Relaxed structures from a DFT study of perovskite SrTiO3; (110) film at +3% biaxial strain

They can include metastable forms, forms that only their symmetry keeps from distorting, and reference structures, such as a clean host or a free molecule. Many lattices were held, and may come from another functional. Learned potentials proposed many of the starting structures, and made any amorphous part.

A crystal, started in the perovskite structure (SrTiO3), loosely relaxed in PBEsol while clamped as a (110) film:
{"group": "Pna2_1", "cell": {"a": 8.019, "b": 5.414, "c": 5.67}, "sites": [["O", "4a", 0.0004, 0.5266, 0.7828], ["O", "4a", 0.0005, 0.0257, 0.7313], ["O", "4a", 0.247, 0.2502, 0.0055], ["Sr", "4a", 0.2488, 0.2498, 0.4821], ["Ti", "4a", 0.0094, 0.2513, 0.9808]]}

A crystal, started in the perovskite structure (SrTiO3), relaxed in LDA while clamped as a (110) film:
{"group": "Cc", "cell": {"a": 9.722, "b": 5.351, "c": 5.613, "beta": 125.26}, "sites": [["O", "4a", 0.0043, 0.0253, 0.4732], ["O", "4a", 0.0136, 0.4766, 0.0301], ["O", "4a", 0.2597, 0.2415, 0.0034], ["Sr", "4a", 0.2473, 0.2516, 0.5066], ["Ti", "4a", 0.4945, 0.2504, 0.2536]]}
